Relaxed structures: Fm-3m SrO(100) on I-42d ZnSiAs2(100)

9 cells of SrO(100) on 2 of ZnSiAs2(100), with [01-1] along [001]; the film is strained by +2.4% and −0.2% in the plane and −0.4% along its normal. The learned potential PET-MAD placed the film on the substrate, for up to three pairs of terminations. DFT then relaxed up to 6 Å on each side of the interface, with the rest of the substrate held and the rest of the film rigid, and the same atoms of each slab alone.

The interface (64 As, 63 O, 32 Si, 63 Sr and 32 Zn atoms), relaxed in r2SCAN+rVV10:
254
Lattice="0 10.9018 0 -11.1835 0 0 0 0 53.76" pbc="T T F"
As -10.096 0.588 6.544
As -4.504 0.588 6.544
As -6.362 9.709 6.697
As -0.771 9.709 6.697
Si -8.329 10.704 8.021
Si -2.737 10.704 8.021
Zn -10.824 2.205 8.202
Zn -5.232 2.205 8.202
Si -10.786 8.126 8.175
Si -5.194 8.126 8.175
Zn -9.072 6.354 8.334
Zn -3.48 6.354 8.334
As -6.874 6.88 9.344
As -1.282 6.88 9.344
As -7.163 1.402 9.358
As -1.571 1.402 9.358
As -9.79 4.137 9.37
As -4.199 4.137 9.37
As -9.643 9.562 9.615
As -4.051 9.562 9.615
Zn -5.65 0.068 10.808
Zn -0.058 0.068 10.808
Si -8.411 2.779 10.795
Si -2.819 2.779 10.795
Si -5.64 5.436 10.769
Si -0.049 5.436 10.769
Zn -8.3 8.112 10.903
Zn -2.709 8.112 10.903
As -6.99 4.088 12.142
As -1.398 4.088 12.142
As -9.715 1.363 12.212
As -4.123 1.363 12.212
As -9.856 6.814 12.212
As -4.264 6.814 12.212
As -6.99 9.539 12.283
As -1.398 9.539 12.283
Si -8.388 0 13.61
Si -2.796 0 13.61
Zn -5.592 2.725 13.61
Zn 0 2.725 13.61
Zn -8.388 5.451 13.61
Zn -2.796 5.451 13.61
Si -5.592 8.176 13.61
Si 0 8.176 13.61
As -9.786 9.539 14.938
As -4.194 9.539 14.938
As -7.06 1.363 15.008
As -1.468 1.363 15.008
As -6.919 6.814 15.008
As -1.327 6.814 15.008
As -9.786 4.088 15.079
As -4.194 4.088 15.079
Zn -5.592 0 16.406
Zn 0 0 16.406
Si -8.388 2.725 16.406
Si -2.796 2.725 16.406
Si -5.592 5.451 16.406
Si 0 5.451 16.406
Zn -8.388 8.176 16.406
Zn -2.796 8.176 16.406
As -6.99 4.088 17.733
As -1.398 4.088 17.733
As -9.715 1.363 17.804
As -4.123 1.363 17.804
As -9.856 6.814 17.804
As -4.264 6.814 17.804
As -6.99 9.539 17.875
As -1.398 9.539 17.875
Si -8.388 0 19.202
Si -2.796 0 19.202
Zn -5.592 2.725 19.202
Zn 0 2.725 19.202
Zn -8.388 5.451 19.202
Zn -2.796 5.451 19.202
Si -5.592 8.176 19.202
Si 0 8.176 19.202
As -9.786 9.539 20.529
As -4.194 9.539 20.529
As -7.06 1.363 20.6
As -1.468 1.363 20.6
As -6.919 6.814 20.6
As -1.327 6.814 20.6
As -9.786 4.088 20.67
As -4.194 4.088 20.67
Zn -5.592 0 21.998
Zn 0 0 21.998
Si -8.388 2.725 21.998
Si -2.796 2.725 21.998
Si -5.592 5.451 21.998
Si 0 5.451 21.998
Zn -8.388 8.176 21.998
Zn -2.796 8.176 21.998
As -7.03 4.109 23.322
As -1.379 4.073 23.312
As -9.677 1.318 23.438
As -4.061 1.276 23.399
As -9.847 6.849 23.402
As -4.273 6.848 23.404
As -6.942 9.474 23.433
As -1.4 9.556 23.482
Zn -5.683 2.593 24.638
Zn -2.694 5.545 24.726
Zn -0.051 2.676 24.799
Zn -8.397 5.505 24.84
Si -11.138 8.27 24.797
Si -8.266 10.818 24.786
Si -5.563 8.211 24.861
Si -2.784 10.82 24.906
As -4.202 4.036 25.85
As -7.034 1.307 26.214
As -9.904 4.15 26.207
As -1.236 6.911 26.191
As -9.704 9.56 26.215
As -1.47 1.324 26.336
As -6.856 6.797 26.297
As -4.361 9.666 26.288
Zn -3.2 7.775 27.223
Zn -10.411 0.82 27.307
Si -8.645 2.556 27.414
Si -3.072 2.697 27.425
Si -5.538 5.155 27.402
Si -0.116 5.43 27.642
Zn -8.716 7.672 27.563
Zn -5.296 2.018 27.981
As -6.946 3.683 28.74
As -2.018 4.381 28.788
As -3.874 6.092 28.857
As -10.361 6.986 29.282
O -9.786 6.238 30.847
Sr -4.26 0.826 31.734
Sr -0.53 0.846 31.74
Sr -7.998 0.851 31.72
Sr -7.907 4.406 31.664
Sr -0.638 4.382 31.696
Sr -4.273 4.451 31.716
Sr -4.276 8.049 31.711
Sr -7.902 8.174 31.671
Sr -0.694 8.215 31.724
O -9.868 2.664 31.836
O -9.851 9.905 31.823
O -6.143 9.899 31.805
O -2.42 9.918 31.831
O -6.113 2.623 31.89
O -2.4 2.617 31.881
O -6.182 6.3 31.867
O -2.331 6.303 31.905
O -8.045 4.505 34.248
O -8.041 8.059 34.215
O -7.989 0.823 34.26
O -4.268 0.813 34.276
O -0.544 0.822 34.262
Sr -9.853 2.649 34.277
Sr -6.126 2.641 34.303
Sr -2.412 2.639 34.304
O -4.267 4.458 34.276
O -0.492 4.496 34.251
Sr -6.134 6.273 34.284
Sr -2.408 6.272 34.299
O -4.272 8.101 34.268
O -0.496 8.069 34.254
Sr -9.854 9.916 34.27
Sr -6.125 9.913 34.278
Sr -2.422 9.918 34.299
Sr -9.864 6.281 34.378
Sr -7.996 0.827 36.846
Sr -4.269 0.827 36.846
Sr -0.541 0.827 36.846
O -9.86 2.644 36.846
O -6.133 2.644 36.846
O -2.405 2.644 36.846
Sr -7.996 4.461 36.846
Sr -4.269 4.461 36.846
Sr -0.541 4.461 36.846
O -9.86 6.278 36.846
O -6.133 6.278 36.846
O -2.405 6.278 36.846
Sr -7.996 8.095 36.846
Sr -4.269 8.095 36.846
Sr -0.541 8.095 36.846
O -9.86 9.912 36.846
O -6.133 9.912 36.846
O -2.405 9.912 36.846
O -7.996 0.827 39.411
O -4.269 0.827 39.411
O -0.541 0.827 39.411
Sr -9.86 2.644 39.411
Sr -6.133 2.644 39.411
Sr -2.405 2.644 39.411
O -7.996 4.461 39.411
O -4.269 4.461 39.411
O -0.541 4.461 39.411
Sr -9.86 6.278 39.411
Sr -6.133 6.278 39.411
Sr -2.405 6.278 39.411
O -7.996 8.095 39.411
O -4.269 8.095 39.411
O -0.541 8.095 39.411
Sr -9.86 9.912 39.411
Sr -6.133 9.912 39.411
Sr -2.405 9.912 39.411
Sr -7.996 0.827 41.976
Sr -4.269 0.827 41.976
Sr -0.541 0.827 41.976
O -9.86 2.644 41.976
O -6.133 2.644 41.976
O -2.405 2.644 41.976
Sr -7.996 4.461 41.976
Sr -4.269 4.461 41.976
Sr -0.541 4.461 41.976
O -9.86 6.278 41.976
O -6.133 6.278 41.976
O -2.405 6.278 41.976
Sr -7.996 8.095 41.976
Sr -4.269 8.095 41.976
Sr -0.541 8.095 41.976
O -9.86 9.912 41.976
O -6.133 9.912 41.976
O -2.405 9.912 41.976
O -7.999 0.828 44.544
O -4.271 0.828 44.544
O -0.543 0.828 44.544
Sr -9.86 2.646 44.543
Sr -6.132 2.646 44.543
Sr -2.404 2.646 44.543
O -7.999 4.462 44.544
O -4.271 4.462 44.544
O -0.543 4.462 44.544
Sr -9.86 6.28 44.543
Sr -6.132 6.28 44.543
Sr -2.404 6.28 44.543
O -7.999 8.096 44.544
O -4.271 8.096 44.544
O -0.543 8.096 44.544
Sr -9.86 9.914 44.543
Sr -6.132 9.914 44.543
Sr -2.404 9.914 44.543
O -9.862 2.638 47.009
O -6.134 2.638 47.009
O -2.406 2.638 47.009
O -9.862 6.272 47.009
O -6.134 6.272 47.009
O -2.406 6.272 47.009
O -9.862 9.906 47.009
O -6.134 9.906 47.009
O -2.406 9.906 47.009
Sr -7.997 0.827 47.074
Sr -4.269 0.827 47.074
Sr -0.542 0.827 47.074
Sr -7.997 4.461 47.074
Sr -4.269 4.461 47.074
Sr -0.542 4.461 47.074
Sr -7.997 8.095 47.074
Sr -4.269 8.095 47.074
Sr -0.542 8.095 47.074

The strained slab of Fm-3m SrO(100) alone (63 O and 63 Sr atoms), relaxed in r2SCAN+rVV10:
126
Lattice="0 10.9018 0 -11.1835 0 0 0 0 28.8" pbc="T T F"
Sr -7.962 0.797 6.75
Sr -4.234 0.797 6.75
Sr -0.507 0.797 6.75
Sr -7.962 4.431 6.75
Sr -4.234 4.431 6.75
Sr -0.507 4.431 6.75
Sr -7.962 8.065 6.75
Sr -4.234 8.065 6.75
Sr -0.507 8.065 6.75
O -9.826 2.612 6.805
O -6.099 2.612 6.805
O -2.371 2.612 6.805
O -9.826 6.246 6.805
O -6.099 6.246 6.805
O -2.371 6.246 6.805
O -9.826 9.88 6.805
O -6.099 9.88 6.805
O -2.371 9.88 6.805
O -7.962 0.797 9.253
O -4.234 0.797 9.253
O -0.506 0.797 9.253
Sr -9.826 2.614 9.279
Sr -6.098 2.614 9.279
Sr -2.371 2.614 9.279
O -7.962 4.431 9.253
O -4.234 4.431 9.253
O -0.506 4.431 9.253
Sr -9.826 6.248 9.279
Sr -6.098 6.248 9.279
Sr -2.371 6.248 9.279
O -7.962 8.065 9.253
O -4.234 8.065 9.253
O -0.506 8.065 9.253
Sr -9.826 9.882 9.279
Sr -6.098 9.882 9.279
Sr -2.371 9.882 9.279
Sr -7.962 0.797 11.835
Sr -4.234 0.797 11.835
Sr -0.506 0.797 11.835
O -9.825 2.614 11.835
O -6.098 2.614 11.835
O -2.37 2.614 11.835
Sr -7.962 4.431 11.835
Sr -4.234 4.431 11.835
Sr -0.506 4.431 11.835
O -9.825 6.248 11.835
O -6.098 6.248 11.835
O -2.37 6.248 11.835
Sr -7.962 8.065 11.835
Sr -4.234 8.065 11.835
Sr -0.506 8.065 11.835
O -9.825 9.882 11.835
O -6.098 9.882 11.835
O -2.37 9.882 11.835
O -7.962 0.797 14.4
O -4.234 0.797 14.4
O -0.506 0.797 14.4
Sr -9.825 2.614 14.4
Sr -6.098 2.614 14.4
Sr -2.37 2.614 14.4
O -7.962 4.431 14.4
O -4.234 4.431 14.4
O -0.506 4.431 14.4
Sr -9.825 6.248 14.4
Sr -6.098 6.248 14.4
Sr -2.37 6.248 14.4
O -7.962 8.065 14.4
O -4.234 8.065 14.4
O -0.506 8.065 14.4
Sr -9.825 9.882 14.4
Sr -6.098 9.882 14.4
Sr -2.37 9.882 14.4
Sr -7.962 0.797 16.966
Sr -4.234 0.797 16.966
Sr -0.506 0.797 16.966
O -9.825 2.614 16.966
O -6.098 2.614 16.966
O -2.37 2.614 16.966
Sr -7.962 4.431 16.966
Sr -4.234 4.431 16.966
Sr -0.506 4.431 16.966
O -9.825 6.248 16.966
O -6.098 6.248 16.966
O -2.37 6.248 16.966
Sr -7.962 8.065 16.966
Sr -4.234 8.065 16.966
Sr -0.506 8.065 16.966
O -9.825 9.882 16.966
O -6.098 9.882 16.966
O -2.37 9.882 16.966
O -7.964 0.798 19.533
O -4.236 0.798 19.533
O -0.508 0.798 19.533
Sr -9.825 2.616 19.532
Sr -6.097 2.616 19.532
Sr -2.369 2.616 19.532
O -7.964 4.432 19.533
O -4.236 4.432 19.533
O -0.508 4.432 19.533
Sr -9.825 6.25 19.532
Sr -6.097 6.25 19.532
Sr -2.369 6.25 19.532
O -7.964 8.066 19.533
O -4.236 8.066 19.533
O -0.508 8.066 19.533
Sr -9.825 9.884 19.532
Sr -6.097 9.884 19.532
Sr -2.369 9.884 19.532
O -9.827 2.609 21.999
O -6.099 2.609 21.999
O -2.371 2.609 21.999
O -9.827 6.243 21.999
O -6.099 6.243 21.999
O -2.371 6.243 21.999
O -9.827 9.877 21.999
O -6.099 9.877 21.999
O -2.371 9.877 21.999
Sr -7.963 0.797 22.063
Sr -4.235 0.797 22.063
Sr -0.507 0.797 22.063
Sr -7.963 4.431 22.063
Sr -4.235 4.431 22.063
Sr -0.507 4.431 22.063
Sr -7.963 8.065 22.063
Sr -4.235 8.065 22.063
Sr -0.507 8.065 22.063
